Relaxed structures: Ag4Sn

Films of Ag4Sn with (110) faces were cut to different thicknesses. Each has the bulk's composition, and bare surfaces. Indices refer to the conventional cell of the ordered crystal (I4/m). On the cubic axes of the simpler crystal in which Ag and Sn aren't told apart, (110) is of the type {210}. The in-plane lattice was held at the bulk's, and all atoms relaxed.

The (110) surface of Ag4Sn (I4/m), 4.6 Å film, relaxed in r2SCAN:
5
Lattice="5.1204 -0.0101 0 -1.7644 3.8773 0 0 0 16.7391" pbc="T T F"
Ag 2.475 3.466 6.733
Ag 1.715 0.78 7.315
Sn -0.882 1.939 8.37
Ag 1.641 3.087 9.424
Ag 0.881 0.401 10.006

The (110) surface of Ag4Sn (I4/m), 4.6 Å film, relaxed in PBEsol:
5
Lattice="5.0602 -0.0067 0 -1.7412 3.8263 0 0 0 16.7391" pbc="T T F"
Ag 2.433 3.417 6.742
Ag 1.68 0.764 7.324
Sn -0.871 1.913 8.37
Ag 1.639 3.055 9.415
Ag 0.886 0.403 9.997

The (110) surface of Ag4Sn (I4/m), 9.2 Å film, relaxed in r2SCAN:
10
Lattice="5.1204 -0.0101 0 -1.7644 3.8773 0 0 0 21.3476" pbc="T T F"
Ag 2.473 3.465 6.719
Ag 1.76 0.801 7.483
Sn -0.769 1.99 8.159
Ag 1.625 3.079 9.361
Ag 0.822 0.374 10.334
Ag 3.417 1.555 11.014
Ag 0.849 2.726 11.986
Sn 3.242 3.816 13.188
Ag 2.478 1.128 13.864
Ag 0.001 2.341 14.628

The (110) surface of Ag4Sn (I4/m), 9.2 Å film, relaxed in PBEsol:
10
Lattice="5.0602 -0.0067 0 -1.7412 3.8263 0 0 0 21.3476" pbc="T T F"
Ag 2.446 3.422 6.741
Ag 1.733 0.789 7.503
Sn -0.766 1.961 8.208
Ag 1.617 3.045 9.371
Ag 0.816 0.371 10.316
Ag 3.373 1.535 11.032
Ag 0.832 2.688 11.976
Sn 3.215 3.772 13.139
Ag 2.456 1.118 13.845
Ag 0.002 2.31 14.606

The (110) surface of Ag4Sn (I4/m), 13.8 Å film, relaxed in r2SCAN:
15
Lattice="5.1204 -0.0101 0 -1.7644 3.8773 0 0 0 25.9561" pbc="T T F"
Ag 2.455 3.457 6.696
Ag 1.752 0.797 7.449
Sn -0.783 1.984 8.135
Ag 1.606 3.071 9.373
Ag 0.812 0.37 10.225
Ag 3.381 1.538 11.015
Ag 0.822 2.714 12.08
Sn 0 0 12.978
Ag 2.534 1.153 13.876
Ag -0.025 2.329 14.941
Ag 2.544 3.498 15.731
Ag 1.75 0.796 16.583
Sn 4.139 1.883 17.821
Ag 1.604 3.07 18.507
Ag 0.901 0.41 19.26

The (110) surface of Ag4Sn (I4/m), 13.8 Å film, relaxed in PBEsol:
15
Lattice="5.0602 -0.0067 0 -1.7412 3.8263 0 0 0 25.9561" pbc="T T F"
Ag 2.416 3.409 6.742
Ag 1.714 0.78 7.497
Sn -0.79 1.95 8.203
Ag 1.588 3.032 9.401
Ag 0.801 0.364 10.249
Ag 3.335 1.518 11.044
Ag 0.81 2.678 12.081
Sn 0 0 12.978
Ag 2.509 1.142 13.875
Ag -0.016 2.302 14.912
Ag 2.518 3.455 15.707
Ag 1.731 0.788 16.555
Sn 4.109 1.87 17.753
Ag 1.605 3.04 18.46
Ag 0.903 0.411 19.214
